Relaxed structures from a DFT study of interstitial B at the Frank partial of interstitial type in Si (Fd-3m)

They can include metastable forms and reference structures, such as a clean host or a free molecule. Learned potentials proposed many of the starting structures, and made any amorphous part.

The defect in the dipole's cell (BSi624, charge -1), relaxed in r2SCAN:
625
Lattice="20.0514 -20.3168 -0.0005 20.2121 20.3168 -0.0013 0 0 15.3992" pbc="T T T"
Si 25.352 -12.398 0.019
Si 18.649 -9.758 0.021
Si 14.119 -9.161 0.008
Si 20.899 -9.006 0.037
Si 14.139 -6.769 0.043
Si 27.893 0.553 0.006
Si 23.335 5.917 0.045
Si 25.567 6.8 0.016
Si 18.8 9.019 0.031
Si 21.048 9.773 0.009
Si 14.336 12.393 0.018
Si 25.369 -10.057 0.053
Si 27.654 -9.531 0.095
Si 27.65 -7.152 0.104
Si 20.936 -6.651 0.073
Si 29.912 -6.566 0.108
Si 23.218 -5.958 0.089
Si 16.375 -5.897 0.065
Si 29.927 -4.172 0.141
Si 23.287 -3.572 0.125
Si 16.393 -3.517 0.112
Si 25.586 -2.854 0.145
Si 11.803 -2.811 0.119
Si 18.673 -2.737 0.117
Si 21.049 2.752 0.104
Si 23.326 3.536 0.085
Si 16.457 3.6 0.127
Si 16.498 5.976 0.089
Si 9.777 6.558 0.126
Si 18.777 6.668 0.065
Si 12.042 7.137 0.11
Si 12.039 9.518 0.092
Si 14.323 10.05 0.052
Si 18.73 -0.365 0.174
Si 25.668 -0.403 0.225
Si 21.01 0.378 0.164
Si 14.169 2.892 0.158
Si 9.756 4.162 0.173
Si 14.181 0.471 0.272
Si 11.918 -0.295 0.425
B 29.62 0.342 1.023
Si 8.298 -1.335 1.477
Si 6.011 -1.134 1.603
Si 33.407 1.138 1.624
Si 35.788 -1.927 1.749
Si 33.662 -1.112 1.652
Si 5.945 1.127 1.66
Si 3.833 1.955 1.748
Si 22.081 18.353 1.741
Si 19.717 -19.147 1.767
Si 6.385 -4.762 1.842
Si 8.505 -3.63 1.841
Si 37.775 1.971 1.757
Si 22.126 16.011 1.837
Si 19.934 19.16 1.763
Si 24.112 -16.063 1.875
Si 17.547 -16.002 1.852
Si 19.743 -15.207 1.865
Si 26.439 -13.254 1.943
Si 13.077 -13.19 1.883
Si 19.748 -12.874 1.904
Si 15.26 -12.224 1.9
Si 21.984 -12.144 1.921
Si 15.276 -9.867 1.931
Si 10.811 -9.569 1.896
Si 17.504 -9.014 1.949
Si 10.859 -7.191 1.89
Si 33.325 -4.75 1.912
Si 35.61 -4.236 1.873
Si 31.096 1.397 1.916
Si 31.171 3.713 1.932
Si 6.357 4.738 1.9
Si 33.298 4.806 1.867
Si 26.73 6.048 1.94
Si 28.848 7.219 1.895
Si 22.197 9.034 1.935
Si 28.89 9.597 1.892
Si 24.424 9.897 1.914
Si 17.705 12.154 1.917
Si 24.431 12.253 1.883
Si 19.938 12.887 1.895
Si 13.252 13.245 1.947
Si 26.614 13.23 1.866
Si 19.932 15.219 1.857
Si 28.74 -10.447 2.023
Si 22.013 -9.808 1.958
Si 24.289 -9.179 1.979
Si 31 -7.503 2.024
Si 24.324 -6.813 2.01
Si 17.527 -6.652 1.985
Si 26.606 -6.191 2.032
Si 12.982 -6.029 1.971
Si 19.791 -5.877 2
Si 12.973 -3.593 2.033
Si 19.832 -3.513 2.035
Si 22.124 -2.781 2.046
Si 15.235 -2.736 2.043
Si 24.493 2.754 2.01
Si 19.893 3.529 2.027
Si 26.753 3.608 1.959
Si 19.922 5.893 1.991
Si 13.109 6.203 2.038
Si 22.184 6.672 1.969
Si 15.39 6.822 2.011
Si 8.692 7.492 2.036
Si 15.411 9.185 1.978
Si 17.686 9.818 1.953
Si 10.955 10.436 2.019
Si 26.672 -3.78 2.066
Si 22.176 -0.404 2.085
Si 17.585 0.42 2.107
Si 24.459 0.356 2.113
Si 17.604 2.797 2.052
Si 10.792 3.155 2.132
Si 13.072 3.797 2.074
Si 28.975 -3.206 2.158
Si 15.315 -0.341 2.168
Si 10.876 0.719 2.425
Si 29.25 -0.827 2.576
Si 8.822 -0.064 3.339
Si 34.549 1.91 3.531
Si 5.031 -1.922 3.55
Si 7.144 1.597 3.58
Si 20.74 -18.344 3.692
Si 32.696 -1.625 3.687
Si 2.876 -1.155 3.655
Si 36.812 -1.143 3.677
Si 2.829 1.157 3.672
Si 36.729 1.172 3.656
Si 18.905 18.362 3.684
Si 20.823 -16.002 3.784
Si 23.04 -15.264 3.802
Si 16.451 -15.24 3.783
Si 23.075 -12.95 3.842
Si 16.423 -12.914 3.818
Si 18.637 -12.102 3.832
Si 11.956 -10.222 3.826
Si 9.709 -6.536 3.804
Si 5.18 -4.211 3.758
Si 9.729 -4.146 3.789
Si 31.067 0.014 3.794
Si 7.441 3.881 3.821
Si 29.944 4.227 3.838
Si 34.495 4.209 3.772
Si 29.974 6.6 3.84
Si 32.121 7.733 3.814
Si 25.583 9.185 3.839
Si 27.742 10.258 3.816
Si 21.05 12.114 3.822
Si 27.785 12.621 3.795
Si 23.262 12.926 3.804
Si 16.613 12.96 3.837
Si 23.223 15.247 3.767
Si 16.639 15.275 3.797
Si 18.853 16.017 3.777
Si 25.355 -12.393 3.868
Si 25.375 -10.05 3.902
Si 18.65 -9.76 3.869
Si 27.66 -9.521 3.943
Si 14.118 -9.159 3.859
Si 20.9 -9.008 3.886
Si 14.139 -6.768 3.894
Si 20.933 -6.656 3.92
Si 23.214 -5.965 3.935
Si 16.375 -5.896 3.914
Si 32.272 -3.891 3.853
Si 27.921 2.823 3.903
Si 23.332 3.532 3.931
Si 23.337 5.914 3.894
Si 16.498 5.976 3.937
Si 18.777 6.668 3.913
Si 25.57 6.791 3.863
Si 18.8 9.02 3.879
Si 12.039 9.517 3.942
Si 21.047 9.773 3.857
Si 14.324 10.047 3.903
Si 14.338 12.388 3.87
Si 27.667 -7.138 3.955
Si 29.941 -6.59 3.984
Si 29.965 -4.21 4.039
Si 23.27 -3.587 3.966
Si 16.393 -3.516 3.96
Si 25.56 -2.875 3.986
Si 11.802 -2.811 3.968
Si 18.674 -2.736 3.963
Si 18.735 -0.364 4.02
Si 21.018 0.378 4.003
Si 21.053 2.751 3.951
Si 14.168 2.891 4.007
Si 16.456 3.601 3.974
Si 9.755 4.161 4.023
Si 9.776 6.557 3.976
Si 12.041 7.136 3.959
Si 25.6 -0.449 4.058
Si 14.179 0.471 4.119
Si 27.898 0.29 4.166
Si 11.916 -0.295 4.273
Si 8.296 -1.334 5.326
Si 6.009 -1.133 5.452
Si 5.941 1.127 5.511
Si 33.766 1.149 5.544
Si 19.712 -19.144 5.606
Si 33.838 -1.116 5.611
Si 31.499 1.373 5.611
Si 3.828 1.955 5.599
Si 37.769 1.975 5.592
Si 22.074 18.357 5.586
Si 19.923 19.16 5.609
Si 24.111 -16.063 5.724
Si 17.551 -15.999 5.702
Si 19.747 -15.207 5.714
Si 13.085 -13.204 5.731
Si 15.266 -12.229 5.749
Si 10.809 -9.564 5.749
Si 10.857 -7.187 5.741
Si 6.385 -4.761 5.692
Si 35.641 -4.255 5.735
Si 8.504 -3.629 5.691
Si 35.923 -1.961 5.654
Si 31.191 3.677 5.722
Si 6.357 4.738 5.749
Si 33.312 4.788 5.711
Si 24.431 12.253 5.731
Si 19.937 12.887 5.743
Si 26.614 13.231 5.716
Si 19.932 15.219 5.705
Si 22.124 16.016 5.684
Si 26.439 -13.254 5.792
Si 19.75 -12.874 5.752
Si 21.985 -12.145 5.77
Si 15.276 -9.871 5.78
Si 22.013 -9.809 5.807
Si 24.289 -9.181 5.828
Si 17.505 -9.016 5.797
Si 17.526 -6.654 5.834
Si 12.981 -6.028 5.821
Si 19.789 -5.879 5.847
Si 33.349 -4.753 5.767
Si 26.743 3.606 5.823
Si 19.921 5.893 5.839
Si 26.721 6.051 5.794
Si 22.183 6.671 5.816
Si 28.827 7.246 5.761
Si 22.197 9.034 5.783
Si 15.412 9.183 5.829
Si 28.88 9.617 5.752
Si 17.685 9.818 5.801
Si 24.424 9.895 5.76
Si 17.704 12.155 5.765
Si 13.265 13.241 5.803
Si 28.742 -10.445 5.871
Si 31.015 -7.52 5.889
Si 24.317 -6.816 5.858
Si 26.599 -6.197 5.88
Si 26.643 -3.785 5.909
Si 12.972 -3.592 5.883
Si 19.827 -3.515 5.883
Si 22.117 -2.785 5.891
Si 15.234 -2.736 5.891
Si 22.161 -0.407 5.933
Si 17.603 2.796 5.899
Si 24.484 2.75 5.863
Si 19.892 3.528 5.872
Si 13.072 3.795 5.923
Si 13.109 6.201 5.887
Si 15.39 6.821 5.86
Si 8.692 7.493 5.885
Si 10.962 10.425 5.877
Si 28.924 -3.145 5.963
Si 15.312 -0.341 6.014
Si 17.58 0.42 5.95
Si 24.439 0.351 5.96
Si 10.791 3.154 5.981
Si 28.861 -0.689 6.212
Si 10.876 0.717 6.276
Si 8.821 -0.063 7.188
Si 5.026 -1.92 7.398
Si 30.853 0.048 7.351
Si 7.141 1.597 7.43
Si 20.726 -18.345 7.544
Si 32.555 -1.595 7.475
Si 2.869 -1.156 7.504
Si 2.817 1.157 7.522
Si 34.706 1.95 7.48
Si 20.823 -16.003 7.635
Si 16.467 -15.224 7.636
Si 5.179 -4.209 7.607
Si 9.728 -4.143 7.64
Si 36.886 -1.143 7.575
Si 36.845 1.17 7.553
Si 34.514 4.238 7.631
Si 23.259 12.932 7.648
Si 23.221 15.252 7.613
Si 18.866 16.01 7.635
Si 18.961 18.352 7.565
Si 23.041 -15.266 7.652
Si 23.074 -12.952 7.692
Si 16.433 -12.903 7.67
Si 25.354 -12.395 7.717
Si 18.644 -12.097 7.683
Si 11.957 -10.229 7.673
Si 18.652 -9.757 7.719
Si 14.118 -9.163 7.707
Si 20.9 -9.009 7.735
Si 14.137 -6.771 7.742
Si 9.709 -6.533 7.656
Si 32.262 -3.884 7.68
Si 7.44 3.88 7.67
Si 29.966 4.181 7.659
Si 23.33 5.915 7.744
Si 29.984 6.57 7.665
Si 25.562 6.795 7.714
Si 32.123 7.724 7.656
Si 18.799 9.02 7.728
Si 25.578 9.19 7.689
Si 21.045 9.774 7.704
Si 27.735 10.268 7.674
Si 21.049 12.115 7.67
Si 14.344 12.387 7.726
Si 27.782 12.629 7.65
Si 16.621 12.951 7.696
Si 16.651 15.265 7.662
Si 25.373 -10.052 7.751
Si 27.658 -9.524 7.791
Si 27.659 -7.141 7.802
Si 20.928 -6.658 7.77
Si 29.925 -6.567 7.814
Si 23.207 -5.969 7.785
Si 16.372 -5.898 7.762
Si 23.253 -3.593 7.817
Si 16.389 -3.518 7.809
Si 25.538 -2.882 7.837
Si 11.803 -2.811 7.819
Si 18.667 -2.739 7.811
Si 20.994 0.377 7.847
Si 21.042 2.75 7.8
Si 27.898 2.833 7.77
Si 23.32 3.532 7.781
Si 16.456 3.599 7.823
Si 16.498 5.974 7.786
Si 9.776 6.555 7.825
Si 18.775 6.668 7.761
Si 12.043 7.13 7.811
Si 12.043 9.507 7.796
Si 14.326 10.045 7.755
Si 29.946 -4.169 7.851
Si 25.531 -0.457 7.931
Si 18.72 -0.366 7.865
Si 14.168 2.89 7.856
Si 9.754 4.16 7.872
Si 27.795 0.305 8.037
Si 14.181 0.47 7.97
Si 11.918 -0.295 8.123
Si 8.293 -1.333 9.175
Si 6.005 -1.133 9.302
Si 31.381 1.341 9.287
Si 33.731 -1.118 9.407
Si 5.936 1.128 9.36
Si 33.669 1.146 9.35
Si 3.821 1.954 9.45
Si 19.744 -19.146 9.488
Si 6.383 -4.755 9.543
Si 8.503 -3.627 9.541
Si 35.842 -1.949 9.475
Si 37.811 1.981 9.495
Si 22.132 16.011 9.54
Si 22.1 18.352 9.452
Si 19.958 19.16 9.484
Si 24.11 -16.064 9.575
Si 17.558 -15.994 9.557
Si 19.752 -15.204 9.567
Si 26.437 -13.256 9.641
Si 13.079 -13.207 9.579
Si 19.751 -12.873 9.605
Si 15.262 -12.232 9.597
Si 21.986 -12.146 9.621
Si 15.273 -9.874 9.629
Si 10.811 -9.569 9.596
Si 17.501 -9.019 9.647
Si 10.859 -7.19 9.589
Si 33.33 -4.741 9.611
Si 35.625 -4.251 9.58
Si 31.185 3.651 9.561
Si 6.355 4.736 9.599
Si 33.304 4.783 9.561
Si 26.714 6.061 9.642
Si 28.84 7.22 9.598
Si 22.192 9.038 9.632
Si 28.887 9.6 9.593
Si 24.413 9.913 9.601
Si 17.71 12.149 9.621
Si 24.425 12.265 9.575
Si 19.942 12.883 9.597
Si 13.254 13.249 9.646
Si 26.61 13.238 9.567
Si 19.94 15.214 9.562
Si 28.739 -10.449 9.72
Si 22.009 -9.811 9.658
Si 24.285 -9.186 9.677
Si 31.003 -7.511 9.723
Si 24.309 -6.822 9.707
Si 17.521 -6.657 9.684
Si 26.589 -6.207 9.728
Si 12.982 -6.03 9.671
Si 19.782 -5.884 9.697
Si 12.973 -3.593 9.733
Si 19.816 -3.52 9.733
Si 22.101 -2.79 9.742
Si 15.236 -2.736 9.743
Si 17.599 2.796 9.75
Si 24.466 2.751 9.714
Si 19.885 3.529 9.722
Si 26.725 3.62 9.68
Si 19.916 5.894 9.688
Si 13.11 6.198 9.739
Si 22.175 6.675 9.664
Si 15.391 6.817 9.711
Si 8.691 7.49 9.734
Si 15.415 9.178 9.679
Si 17.688 9.814 9.654
Si 10.957 10.43 9.718
Si 26.626 -3.799 9.752
Si 28.905 -3.16 9.793
Si 22.113 -0.412 9.782
Si 17.585 0.419 9.806
Si 24.366 0.351 9.813
Si 10.792 3.153 9.831
Si 13.072 3.793 9.774
Si 15.315 -0.341 9.867
Si 28.84 -0.71 9.994
Si 10.876 0.717 10.125
Si 8.822 -0.063 11.037
Si 30.819 0.074 11.129
Si 5.039 -1.921 11.256
Si 32.511 -1.588 11.313
Si 7.143 1.597 11.277
Si 34.595 1.925 11.32
Si 20.745 -18.344 11.418
Si 2.886 -1.155 11.367
Si 36.835 -1.146 11.399
Si 2.833 1.157 11.386
Si 36.762 1.168 11.394
Si 18.923 18.355 11.401
Si 20.822 -16.002 11.49
Si 23.04 -15.266 11.504
Si 16.457 -15.233 11.485
Si 23.072 -12.953 11.544
Si 16.424 -12.911 11.52
Si 18.636 -12.103 11.533
Si 11.958 -10.229 11.522
Si 9.709 -6.532 11.503
Si 5.181 -4.21 11.461
Si 9.729 -4.144 11.488
Si 32.238 -3.88 11.528
Si 7.441 3.881 11.52
Si 29.969 4.16 11.508
Si 34.502 4.223 11.478
Si 29.993 6.556 11.511
Si 25.543 6.839 11.54
Si 32.123 7.723 11.505
Si 25.569 9.217 11.524
Si 27.741 10.264 11.514
Si 21.052 12.113 11.525
Si 27.785 12.626 11.494
Si 23.263 12.926 11.505
Si 16.616 12.955 11.542
Si 23.225 15.247 11.47
Si 16.643 15.269 11.506
Si 18.858 16.012 11.481
Si 25.352 -12.398 11.567
Si 25.367 -10.057 11.601
Si 18.646 -9.762 11.569
Si 27.653 -9.532 11.64
Si 14.118 -9.163 11.557
Si 20.893 -9.015 11.585
Si 14.139 -6.771 11.593
Si 20.92 -6.664 11.619
Si 23.197 -5.98 11.635
Si 16.375 -5.898 11.614
Si 21.036 2.753 11.65
Si 27.88 2.839 11.608
Si 23.308 3.54 11.629
Si 23.325 5.923 11.59
Si 16.499 5.975 11.639
Si 18.777 6.667 11.615
Si 18.8 9.018 11.582
Si 12.039 9.515 11.642
Si 21.047 9.772 11.558
Si 14.325 10.043 11.6
Si 14.34 12.384 11.565
Si 27.648 -7.153 11.651
Si 29.916 -6.582 11.655
Si 29.924 -4.194 11.685
Si 23.239 -3.603 11.664
Si 16.392 -3.517 11.662
Si 25.52 -2.904 11.684
Si 11.804 -2.811 11.668
Si 18.672 -2.738 11.668
Si 25.477 -0.476 11.749
Si 18.726 -0.365 11.727
Si 21.003 0.379 11.718
Si 14.169 2.89 11.708
Si 16.456 3.599 11.676
Si 9.755 4.16 11.722
Si 9.775 6.556 11.675
Si 12.041 7.135 11.659
Si 27.711 0.282 11.752
Si 14.182 0.47 11.82
Si 11.919 -0.295 11.973
Si 8.303 -1.333 13.027
Si 6.017 -1.133 13.157
Si 33.708 -1.122 13.243
Si 5.951 1.127 13.214
Si 33.568 1.14 13.216
Si 31.257 1.292 13.176
Si 19.704 -19.146 13.33
Si 35.824 -1.943 13.317
Si 3.84 1.956 13.305
Si 37.757 1.971 13.335
Si 22.08 18.354 13.295
Si 19.931 19.16 13.32
Si 24.113 -16.061 13.426
Si 17.542 -16.002 13.408
Si 19.739 -15.211 13.418
Si 13.076 -13.214 13.428
Si 15.258 -12.233 13.447
Si 10.811 -9.565 13.443
Si 10.858 -7.188 13.438
Si 6.387 -4.761 13.393
Si 33.33 -4.758 13.441
Si 35.619 -4.247 13.424
Si 8.506 -3.629 13.391
Si 31.183 3.623 13.42
Si 6.358 4.738 13.449
Si 33.295 4.774 13.406
Si 28.848 7.228 13.439
Si 28.891 9.604 13.438
Si 24.431 12.254 13.433
Si 19.938 12.885 13.446
Si 26.615 13.23 13.417
Si 19.933 15.217 13.41
Si 22.126 16.012 13.389
Si 26.439 -13.254 13.492
Si 19.741 -12.881 13.455
Si 21.975 -12.156 13.472
Si 15.274 -9.875 13.48
Si 21.997 -9.824 13.508
Si 24.269 -9.205 13.529
Si 17.503 -9.017 13.498
Si 17.526 -6.654 13.536
Si 12.982 -6.028 13.521
Si 26.683 3.727 13.46
Si 19.92 5.893 13.542
Si 26.698 6.125 13.453
Si 22.181 6.673 13.519
Si 22.197 9.035 13.485
Si 15.412 9.184 13.529
Si 17.686 9.817 13.504
Si 24.423 9.899 13.462
Si 17.705 12.154 13.47
Si 13.253 13.238 13.485
Si 28.738 -10.447 13.571
Si 30.999 -7.505 13.574
Si 24.285 -6.848 13.558
Si 26.557 -6.249 13.58
Si 19.79 -5.878 13.551
Si 26.574 -3.861 13.603
Si 12.973 -3.592 13.583
Si 19.832 -3.513 13.589
Si 28.824 -3.24 13.611
Si 22.124 -2.78 13.602
Si 15.235 -2.736 13.594
Si 28.668 -0.833 13.606
Si 22.164 -0.4 13.648
Si 17.602 2.796 13.603
Si 24.469 2.769 13.551
Si 19.89 3.529 13.578
Si 13.073 3.796 13.624
Si 13.11 6.202 13.588
Si 15.39 6.821 13.561
Si 8.692 7.492 13.585
Si 10.954 10.435 13.569
Si 15.313 -0.341 13.718
Si 17.581 0.42 13.659
Si 24.443 0.364 13.693
Si 10.793 3.155 13.682
Si 10.88 0.719 13.975
Si 30.591 -0.259 14.801
Si 8.829 -0.065 14.89
Si 5.032 -1.923 15.101
Si 32.478 -1.65 15.121
Si 7.153 1.597 15.132
Si 20.738 -18.345 15.248
Si 2.877 -1.156 15.208
Si 36.826 -1.144 15.241
Si 2.828 1.156 15.224
Si 36.719 1.168 15.245
Si 34.536 1.912 15.173
Si 18.915 18.358 15.247
Si 20.821 -16.004 15.336
Si 16.441 -15.238 15.336
Si 5.18 -4.211 15.308
Si 9.73 -4.146 15.339
Si 27.846 2.973 15.336
Si 34.481 4.215 15.331
Si 27.787 12.62 15.346
Si 23.224 15.247 15.317
Si 18.852 16.015 15.329
Si 23.039 -15.266 15.353
Si 23.072 -12.953 15.393
Si 16.419 -12.913 15.371
Si 18.634 -12.102 15.383
Si 11.957 -10.224 15.37
Si 9.71 -6.536 15.354
Si 32.249 -3.932 15.364
Si 7.443 3.882 15.371
Si 29.983 4.179 15.36
Si 29.999 6.564 15.36
Si 32.124 7.73 15.353
Si 25.581 9.19 15.391
Si 27.744 10.256 15.366
Si 21.05 12.114 15.373
Si 23.262 12.926 15.354
Si 16.612 12.96 15.391
Si 16.635 15.276 15.355
